Relaxed surfaces of Zr6ON (R32)

Miller indices refer to the conventional cell with roughly a = 5.7 Å, c = 31.4 Å. A slab's termination, or an adsorbate's site, needn't be the most stable one. Unless it was free, the lattice is the bulk crystal's, which may come from another functional.

A (0001) slab with Zr18O2 beyond the crystal's formula (N6O8Zr54), relaxed in r2SCAN:
68
Lattice="5.6565 0 0 0 9.7973 0 0 0 35.9336" pbc="T T F"
Zr 0.922 1.707 7.575
Zr 3.81 3.239 7.61
Zr 0.859 4.871 7.578
Zr 0.961 8.165 7.63
Zr 3.767 6.55 7.671
Zr 3.771 9.77 7.671
N 5.653 3.271 8.853
Zr 1.846 0.006 10.073
Zr 4.789 1.636 10.102
Zr 1.846 3.334 10.089
Zr 4.686 4.832 10.117
Zr 1.895 6.514 10.093
Zr 4.75 8.178 10.109
O 2.84 4.91 11.437
O 5.642 9.789 11.435
Zr 0.908 1.636 12.726
Zr 3.79 3.297 12.74
Zr 0.964 4.863 12.735
Zr 0.97 8.209 12.746
Zr 3.792 9.754 12.747
Zr 3.719 6.527 12.76
O 0.003 3.264 14.03
O 2.827 8.165 14.039
Zr 4.786 1.617 15.352
Zr 1.867 3.333 15.356
Zr 4.667 4.847 15.355
Zr 1.954 6.515 15.362
Zr 4.693 8.233 15.358
Zr 1.839 9.746 15.36
N 0 -0.001 16.644
N 2.83 4.9 16.646
Zr 3.815 0.075 17.964
Zr 0.986 1.561 17.964
Zr 3.685 3.266 17.967
Zr 0.986 4.971 17.97
Zr 3.815 6.457 17.97
Zr 0.86 8.164 17.967
N 2.83 1.632 19.288
N 0 6.532 19.289
Zr 1.954 0.016 20.571
Zr 4.667 1.685 20.578
Zr 1.867 3.198 20.578
Zr 4.786 4.915 20.582
Zr 1.839 6.582 20.574
Zr 4.693 8.095 20.575
O 0.003 3.268 21.903
O 2.827 8.164 21.895
Zr 3.719 0.005 23.174
Zr 0.964 1.668 23.198
Zr 3.79 3.234 23.194
Zr 0.908 4.895 23.208
Zr 3.792 6.575 23.187
Zr 0.97 8.12 23.188
O 2.84 1.622 24.496
O 5.642 6.54 24.499
Zr 1.895 0.018 25.841
Zr 4.686 1.7 25.816
Zr 1.846 3.198 25.845
Zr 4.789 4.895 25.832
Zr 4.75 8.151 25.824
Zr 1.846 6.525 25.86
N 5.653 3.26 27.08
Zr 3.81 3.292 28.324
Zr 3.771 6.559 28.263
Zr 0.961 8.164 28.304
Zr 3.767 9.779 28.262
Zr 0.859 1.66 28.355
Zr 0.922 4.825 28.358

A (0001) slab with Zr6 beyond the crystal's formula (N4O4Zr30), relaxed in r2SCAN:
38
Lattice="5.6565 0 0 0 9.7973 0 0 0 28.06" pbc="T T F"
O 0.006 0.015 7.883
Zr 0.829 1.667 8.812
Zr 0.946 8.21 8.777
Zr 3.834 0.008 8.875
Zr 0.878 4.897 8.859
Zr 3.76 3.309 8.953
Zr 3.82 6.509 8.952
O 0.006 3.272 10.165
Zr 4.801 1.605 11.415
Zr 1.877 3.361 11.397
Zr 4.665 4.839 11.441
Zr 1.921 6.499 11.365
Zr 4.78 8.197 11.372
Zr 1.827 9.796 11.367
N 2.839 4.926 12.722
N 5.653 9.781 12.698
Zr 3.808 0.054 14.007
Zr 1.001 1.558 14.01
Zr 3.695 3.266 14.03
Zr 0.857 8.164 14.03
Zr 1.001 4.973 14.05
Zr 3.808 6.478 14.053
N 2.839 1.606 15.338
N 5.653 6.547 15.362
Zr 4.665 1.693 16.619
Zr 4.801 4.926 16.645
Zr 1.921 0.033 16.695
Zr 1.877 3.17 16.663
Zr 1.827 6.533 16.693
Zr 4.78 8.132 16.688
O 0.006 3.26 17.895
Zr 3.82 0.022 19.108
Zr 3.76 3.222 19.107
Zr 0.878 1.635 19.201
Zr 0.829 4.865 19.248
Zr 3.834 6.524 19.185
Zr 0.946 8.119 19.283
O 0.006 6.516 20.177

A (0001) slab with NZr3O beyond the crystal's formula (N4O4Zr21), relaxed in r2SCAN:
29
Lattice="5.6565 0 0 -2.8282 4.8987 0 0 0 33.3403" pbc="T T F"
O 0 0 7.863
Zr 1.831 0.081 8.848
Zr 4.671 1.545 8.848
Zr 1.983 3.272 8.848
N 2.828 1.633 10.151
Zr 0.979 1.702 11.424
Zr -1.844 3.2 11.424
Zr 0.864 4.896 11.424
N 0 3.266 12.758
Zr -0.875 1.648 14.051
Zr 1.839 3.317 14.051
Zr -0.963 4.833 14.051
O 0 0 15.377
Zr 0.898 1.633 16.67
Zr -1.863 3.305 16.67
Zr 0.965 4.86 16.67
O 0 3.266 17.964
Zr -0.875 1.618 19.289
Zr 1.865 3.332 19.289
Zr -0.99 4.848 19.289
N 0 0 20.583
Zr 3.813 0.066 21.916
Zr 0.979 1.564 21.916
Zr 3.693 3.269 21.916
N 2.828 1.633 23.189
Zr -0.986 1.72 24.492
Zr 1.831 3.185 24.492
Zr -0.846 4.892 24.492
O 0 3.266 25.478
